Relaxed structures: P4/nmm PbClF(001) on P4/nmm LaSF(001)

5 cells of PbClF(001) on 5 of LaSF(001), with [1-20] along [120]; the film is strained by −1.2% and −1.2% in the plane and +1.8% along its normal. The learned potential PET-MAD placed the film on the substrate, for up to three pairs of terminations. DFT then relaxed up to 6 Å on each side of the interface, with the rest of the substrate held and the rest of the film rigid, and the same atoms of each slab alone.

The interface (30 Cl, 60 F, 30 La, 30 Pb and 30 S atoms), relaxed in r2SCAN+rVV10:
180
Lattice="4.0386 8.0772 0 -8.0772 4.0386 0 0 0 56" pbc="T T F"
S -6.056 4.04 7.207
S -2.017 4.04 7.207
S -6.056 8.078 7.207
S -2.017 8.078 7.207
S 2.022 8.078 7.207
La 0.004 2.014 8.103
La -4.034 6.053 8.103
La 0.004 6.053 8.103
La -4.034 10.092 8.103
La 0.004 10.092 8.103
F -2.017 2.016 9.718
F -4.033 4.034 9.72
F 0.006 4.034 9.72
F -6.055 6.054 9.718
F -2.017 6.054 9.718
F 2.022 6.054 9.718
F -4.033 8.072 9.72
F 0.006 8.072 9.72
F -2.017 10.093 9.718
F -4.033 12.111 9.72
La -6.056 4.037 11.324
La -2.017 4.037 11.324
La -6.056 8.076 11.324
La -2.017 8.076 11.324
La 2.022 8.076 11.324
S -4.039 2.019 12.148
S 0 2.019 12.148
S -4.039 6.058 12.148
S 0 6.058 12.148
S -4.039 10.097 12.148
S -6.058 4.039 14.253
S -2.019 4.039 14.253
S 2.019 4.039 14.253
S -2.019 8.077 14.253
S 2.019 8.077 14.253
La -4.039 2.019 15.075
La 0 2.019 15.075
La -4.039 6.058 15.075
La 0 6.058 15.075
La -4.039 10.097 15.075
F 0 0 16.667
F -2.019 2.019 16.667
F -4.039 4.039 16.667
F 0 4.039 16.667
F -6.058 6.058 16.667
F -2.019 6.058 16.667
F 2.019 6.058 16.667
F -4.039 8.077 16.667
F 0 8.077 16.667
F -2.019 10.096 16.667
La -6.058 4.039 18.258
La -2.019 4.039 18.258
La 2.019 4.039 18.258
La -2.019 8.077 18.258
La 2.019 8.077 18.258
S -4.039 2.019 19.08
S 0 2.019 19.08
S -4.039 6.058 19.08
S 0 6.058 19.08
S -4.039 10.097 19.08
S -6.058 4.039 21.186
S -2.019 4.039 21.186
S 2.019 4.039 21.186
S -2.019 8.077 21.186
S 2.019 8.077 21.186
La -0.005 2.019 21.991
La -4.032 6.06 21.994
La 0.001 6.069 22.023
La -4.038 10.096 22.011
La -0.002 10.085 22.02
F 0 0.032 23.613
F -2.004 2.021 23.597
F -4.047 4.047 23.586
F 0.009 4.025 23.586
F -6.057 6.057 23.62
F -2.031 6.057 23.593
F 2.042 6.058 23.577
F -4.037 8.048 23.611
F 0.001 8.08 23.572
F -2.042 10.098 23.581
La -6.059 4.035 25.149
La -2.018 4.039 25.154
La -6.054 8.08 25.151
La -2.026 8.072 25.241
La 2.028 8.085 25.23
S 0.036 6.081 25.98
S -4.045 10.096 26.037
S -0.036 10.074 25.992
S -0.025 2.079 26.131
S -4 6.001 26.118
Cl 2.711 7.814 28.739
Cl -2.559 8.424 28.704
Cl -5.988 6.13 29.026
Cl -3.513 2.974 29.093
Cl -0.344 5.222 29.131
Pb -0.729 2.447 29.967
Pb -6.365 3.295 30.05
Pb -3.151 5.743 29.968
Pb 0.078 8.13 30.005
Pb -5.587 8.954 30.041
F -2.345 1.244 31.526
F 0.94 3.7 31.521
F -4.815 4.496 31.512
F -7.606 4.858 31.491
F 1.337 6.502 31.499
F -1.542 6.954 31.531
F -4.347 7.371 31.492
F -1.172 9.773 31.479
F -3.952 10.158 31.451
F -1.942 4.101 31.565
Pb -3.537 2.892 32.984
Pb -0.338 5.303 32.978
Pb -5.978 6.119 33.002
Pb 2.902 7.738 33.031
Pb -2.741 8.538 33.034
Cl -0.726 2.483 34.069
Cl -6.38 3.291 34.069
Cl -3.149 5.714 34.069
Cl 0.081 8.137 34.069
Cl -5.573 8.945 34.069
Cl -3.553 2.888 36.237
Cl -0.322 5.311 36.237
Cl -5.976 6.119 36.237
Cl 2.909 7.734 36.237
Cl -2.745 8.542 36.237
Pb -0.728 2.483 37.309
Pb -6.382 3.291 37.309
Pb -3.151 5.714 37.309
Pb 0.08 8.137 37.309
Pb -5.575 8.945 37.309
F -2.344 1.27 38.811
F 0.887 3.693 38.811
F -1.941 4.098 38.818
F -4.767 4.501 38.811
F -7.595 4.906 38.818
F 1.289 6.521 38.818
F -1.536 6.924 38.811
F -4.364 7.329 38.818
F -1.134 9.752 38.818
F -3.96 10.155 38.811
Pb -3.553 2.89 40.319
Pb -0.322 5.313 40.319
Pb -5.976 6.121 40.319
Pb 2.909 7.736 40.319
Pb -2.745 8.544 40.319
Cl -0.726 2.483 41.391
Cl -6.38 3.291 41.391
Cl -3.149 5.714 41.391
Cl 0.081 8.137 41.391
Cl -5.573 8.945 41.391
Cl -3.553 2.888 43.559
Cl -0.322 5.311 43.559
Cl -5.976 6.119 43.559
Cl 2.909 7.734 43.559
Cl -2.745 8.542 43.559
Pb -0.727 2.485 44.646
Pb -6.381 3.293 44.646
Pb -3.15 5.716 44.646
Pb 0.081 8.139 44.646
Pb -5.573 8.947 44.646
F -2.336 1.27 46.157
F 0.895 3.693 46.157
F -1.937 4.101 46.153
F -4.76 4.501 46.157
F -7.591 4.909 46.153
F 1.293 6.524 46.153
F -1.529 6.924 46.157
F -4.361 7.332 46.153
F -1.13 9.755 46.153
F -3.952 10.155 46.157
Pb -3.554 2.888 47.672
Pb -0.323 5.311 47.672
Pb -5.977 6.119 47.672
Pb 2.908 7.735 47.672
Pb -2.746 8.542 47.672
Cl -0.719 2.485 48.785
Cl -6.373 3.293 48.785
Cl -3.142 5.716 48.785
Cl 0.089 8.139 48.785
Cl -5.565 8.947 48.785

The strained slab of P4/nmm PbClF(001) alone (30 Cl, 30 F and 30 Pb atoms), relaxed in r2SCAN+rVV10:
90
Lattice="4.0386 8.0772 0 -8.0772 4.0386 0 0 0 33.6" pbc="T T F"
Cl -3.546 2.892 6.866
Cl -0.32 5.311 6.871
Cl -5.972 6.122 6.869
Cl 2.915 7.734 6.867
Cl -2.741 8.543 6.868
Pb -0.725 2.485 7.978
Pb -6.378 3.295 7.974
Pb -3.148 5.717 7.978
Pb 0.085 8.139 7.975
Pb -5.571 8.947 7.978
F -2.338 1.272 9.476
F 0.894 3.697 9.478
F -1.935 4.1 9.479
F -4.761 4.503 9.475
F -7.587 4.909 9.477
F 1.299 6.523 9.48
F -1.531 6.929 9.478
F -4.357 7.33 9.476
F -1.125 9.755 9.473
F -3.954 10.161 9.475
Pb -3.551 2.887 10.978
Pb -0.32 5.312 10.979
Pb -5.973 6.119 10.978
Pb 2.912 7.736 10.98
Pb -2.743 8.544 10.977
Cl -0.724 2.483 12.057
Cl -6.378 3.291 12.057
Cl -3.147 5.714 12.057
Cl 0.084 8.137 12.057
Cl -5.57 8.945 12.057
Cl -3.55 2.888 14.225
Cl -0.319 5.311 14.225
Cl -5.973 6.119 14.225
Cl 2.912 7.734 14.225
Cl -2.743 8.542 14.225
Pb -0.726 2.483 15.297
Pb -6.38 3.291 15.297
Pb -3.149 5.714 15.297
Pb 0.082 8.137 15.297
Pb -5.572 8.945 15.297
F -2.342 1.27 16.799
F 0.889 3.693 16.799
F -1.939 4.098 16.805
F -4.765 4.501 16.799
F -7.593 4.906 16.805
F 1.292 6.521 16.805
F -1.534 6.924 16.799
F -4.362 7.329 16.805
F -1.131 9.752 16.805
F -3.957 10.155 16.799
Pb -3.551 2.89 18.307
Pb -0.32 5.313 18.307
Pb -5.974 6.121 18.307
Pb 2.911 7.736 18.307
Pb -2.743 8.544 18.307
Cl -0.724 2.483 19.379
Cl -6.378 3.291 19.379
Cl -3.147 5.714 19.379
Cl 0.084 8.137 19.379
Cl -5.57 8.945 19.379
Cl -3.55 2.888 21.546
Cl -0.319 5.311 21.546
Cl -5.973 6.119 21.546
Cl 2.912 7.734 21.546
Cl -2.743 8.542 21.546
Pb -0.724 2.485 22.634
Pb -6.378 3.293 22.634
Pb -3.148 5.716 22.634
Pb 0.083 8.139 22.634
Pb -5.571 8.947 22.634
F -2.334 1.27 24.145
F 0.897 3.693 24.145
F -1.935 4.101 24.141
F -4.757 4.501 24.145
F -7.589 4.909 24.141
F 1.296 6.524 24.141
F -1.526 6.924 24.145
F -4.358 7.332 24.141
F -1.127 9.755 24.141
F -3.949 10.155 24.145
Pb -3.552 2.888 25.66
Pb -0.321 5.311 25.66
Pb -5.975 6.119 25.66
Pb 2.91 7.735 25.66
Pb -2.744 8.542 25.66
Cl -0.716 2.485 26.773
Cl -6.37 3.293 26.773
Cl -3.139 5.716 26.773
Cl 0.092 8.139 26.773
Cl -5.562 8.947 26.773
